Relaxed surfaces of MoSe2S2W (P3m1)

Miller indices refer to the conventional cell with roughly a = 3.2 Å, c = 12.8 Å. A slab's termination, or an adsorbate's site, needn't be the most stable one. Unless it was free, the lattice is the bulk crystal's, which may come from another functional.

A (0001) slab (1 Mo, 2 S, 2 Se and 1 W atoms), relaxed in r2SCAN+rVV10 with the first 2 atoms held:
6
Lattice="3.2356 0 0 -1.6178 2.8021 0 0 0 24.3395" pbc="T T F"
Se 0 1.868 10.598
S 1.618 0.934 13.754
S 0 1.868 7.371
W 1.618 0.934 8.9
Mo 0 1.868 15.278
Se 1.618 0.934 16.968

A (11-20) slab (8 Mo, 16 S, 16 Se and 8 W atoms), relaxed in r2SCAN+rVV10:
48
Lattice="5.6042 0 0 0 12.7628 0 0 0 26.0646" pbc="T T F"
Se 0.952 1.568 7.144
Se 4.672 7.975 7.108
S 4.693 4.724 7.381
S 0.929 11.142 7.392
Mo 4.854 12.628 7.627
W 0.694 6.27 7.733
Se 3.748 1.717 8.912
W 3.638 6.374 8.876
Se 1.892 8.151 8.916
Mo 1.962 12.742 8.892
S 1.917 4.763 9.101
S 3.719 11.17 9.092
Se 0.965 1.682 10.514
Se 4.65 8.074 10.515
Mo 4.646 0.034 10.603
S 4.655 4.961 10.609
W 0.984 6.43 10.598
S 0.957 11.324 10.608
Mo 1.896 0.07 12.231
Se 3.762 1.766 12.214
W 3.707 6.467 12.237
Se 1.846 8.173 12.217
S 1.86 4.924 12.256
S 3.749 11.303 12.253
Mo 4.698 0.07 13.834
S 4.662 4.924 13.809
W 0.904 6.467 13.828
Se 4.648 8.173 13.848
S 0.947 11.303 13.811
Se 0.96 1.766 13.85
Mo 1.844 0.034 15.462
S 1.852 4.961 15.456
W 3.786 6.43 15.466
Se 1.848 8.074 15.55
S 3.759 11.324 15.456
Se 3.767 1.682 15.551
S 4.719 4.763 16.964
S 0.917 11.17 16.972
Se 4.695 8.151 17.148
Se 0.946 1.717 17.153
W 0.836 6.374 17.189
Mo 4.765 12.742 17.173
W 3.496 6.27 18.332
Mo 2.052 12.628 18.438
S 1.891 4.724 18.684
S 3.731 11.142 18.673
Se 3.755 1.568 18.921
Se 1.87 7.975 18.957

A (01-15) slab (6 Mo, 12 S, 12 Se and 6 W atoms), relaxed in r2SCAN+rVV10 with the first 12 atoms held:
36
Lattice="3.2356 0 0 -1.6178 18.9521 0 0 0 24.9815" pbc="T T F"
Se 0 6.661 11.144
W 0 13.963 11.45
Se 0 16.489 11.451
S 1.618 2.424 11.634
Mo 1.618 4.829 11.767
S 1.618 12.243 11.95
Se 1.618 8.732 13.031
W 1.618 16.035 13.337
Se 1.618 18.56 13.338
S 0 4.495 13.521
Mo 0 6.901 13.654
S 0 14.315 13.837
S 0 17.755 6.998
Se 0 2.267 7.326
S 1.618 8.158 7.582
Se 0 12.182 7.609
W 0 9.769 8.015
Mo 1.618 0.546 8.187
Se 1.618 4.546 9.235
Se 1.618 14.394 9.542
W 1.618 11.871 9.573
S 0 0.269 9.922
Mo 0 2.733 9.892
S 0 10.141 10.236
Se 0 10.883 14.967
W 0 18.075 15.223
Se 1.618 1.724 15.347
S 1.618 6.544 15.402
Mo 1.618 8.94 15.556
S 1.618 16.35 15.711
W 0 1.025 17.124
S 0 8.536 17.335
Mo 0 10.843 17.335
S 0 18.314 17.677
Se 1.618 12.505 18.07
Se 0 2.631 18.756

A (10-13) slab (10 Mo, 20 S, 20 Se and 10 W atoms), relaxed in r2SCAN+rVV10 with the first 22 atoms held:
60
Lattice="6.4712 0 0 1.6178 15.2825 0 0 0 26.4405" pbc="T T F"
W 1.618 2.759 11.331
W 4.853 2.759 11.331
Se 3.236 4.692 11.486
Se 6.471 4.692 11.486
S 3.236 8.355 11.661
S 6.471 8.355 11.661
Mo 1.618 10.14 11.719
Mo 4.853 10.14 11.719
S 1.618 0.455 12.05
S 4.853 0.455 12.05
Se 3.236 11.041 13.43
Se 6.471 11.041 13.43
W 3.236 1.218 13.671
W 6.471 1.218 13.671
Se 1.618 3.151 13.826
Se 4.853 3.151 13.826
S 1.618 6.814 14.001
S 4.853 6.814 14.001
Mo 3.236 8.598 14.059
Mo 6.471 8.598 14.059
S 1.618 14.196 14.39
S 4.853 14.196 14.39
S 1.618 3.423 7.472
Se 4.853 5.21 7.57
Se 1.618 12.547 7.551
Se 4.853 12.65 7.866
W 3.181 4.22 9.031
W 6.526 4.22 9.031
Se 1.618 6.176 9.086
S 1.618 9.721 9.323
S 4.853 9.91 9.311
Mo 3.042 11.613 9.319
Mo 6.664 11.613 9.318
S 3.246 1.953 9.722
S 6.461 1.953 9.722
Se 4.854 12.555 10.907
Se 1.617 12.633 11.064
Se 1.619 9.456 15.799
Se 4.852 9.464 15.803
W 3.236 14.926 16.023
W 6.471 14.891 16.029
Se 3.264 1.563 16.19
Se 6.443 1.563 16.19
S 3.266 5.201 16.206
S 6.44 5.201 16.206
Mo 1.618 6.997 16.378
Mo 4.853 7.021 16.406
S 3.236 12.567 16.425
S 6.471 12.538 16.758
Se 3.2 7.82 18.218
Se 6.506 7.821 18.217
W 1.844 13.309 18.164
W 4.628 13.309 18.163
Se 1.618 0.042 18.525
Mo 3.187 5.404 18.476
Mo 6.52 5.405 18.476
Se 6.471 15.009 18.636
S 1.618 3.8 18.955
S 3.236 12.154 19.659
S 4.854 5.281 20.061

A (10-13) slab (10 Mo, 20 S, 20 Se and 10 W atoms), relaxed in r2SCAN+rVV10 with the first 22 atoms held:
60
Lattice="6.4712 0 0 1.6178 15.2825 0 0 0 26.4405" pbc="T T F"
W 1.618 2.759 11.331
W 4.853 2.759 11.331
Se 3.236 4.692 11.486
Se 6.471 4.692 11.486
S 3.236 8.355 11.661
S 6.471 8.355 11.661
Mo 1.618 10.14 11.719
Mo 4.853 10.14 11.719
S 1.618 0.455 12.05
S 4.853 0.455 12.05
Se 3.236 11.041 13.43
Se 6.471 11.041 13.43
W 3.236 1.218 13.671
W 6.471 1.218 13.671
Se 1.618 3.151 13.826
Se 4.853 3.151 13.826
S 1.618 6.814 14.001
S 4.853 6.814 14.001
Mo 3.236 8.598 14.059
Mo 6.471 8.598 14.059
S 1.618 14.196 14.39
S 4.853 14.196 14.39
S 1.618 3.413 7.466
Se 4.853 5.206 7.578
Se 1.618 12.658 7.617
Se 4.853 12.546 7.804
W 3.17 4.22 9.028
W 6.537 4.22 9.028
Se 1.618 6.181 9.081
S 1.618 9.724 9.323
S 4.853 9.905 9.313
Mo 3.044 11.61 9.315
Mo 6.662 11.61 9.315
S 3.245 1.953 9.723
S 6.462 1.953 9.723
Se 4.854 12.558 10.901
Se 1.617 12.629 11.065
Se 1.619 9.459 15.798
Se 4.852 9.461 15.804
W 3.236 14.925 16.023
W 6.471 14.89 16.029
Se 3.264 1.562 16.19
Se 6.443 1.562 16.19
S 3.264 5.2 16.205
S 6.442 5.2 16.205
Mo 1.618 7 16.378
Mo 4.853 7.017 16.408
S 3.236 12.566 16.424
S 6.471 12.537 16.756
Se 3.197 7.822 18.218
Se 6.51 7.822 18.217
W 1.843 13.308 18.162
W 4.629 13.308 18.162
Se 1.618 0.04 18.525
Mo 3.168 5.405 18.471
Mo 6.539 5.405 18.471
Se 6.471 15.009 18.636
S 1.618 3.795 18.972
S 3.236 12.15 19.655
S 4.853 5.263 20.036
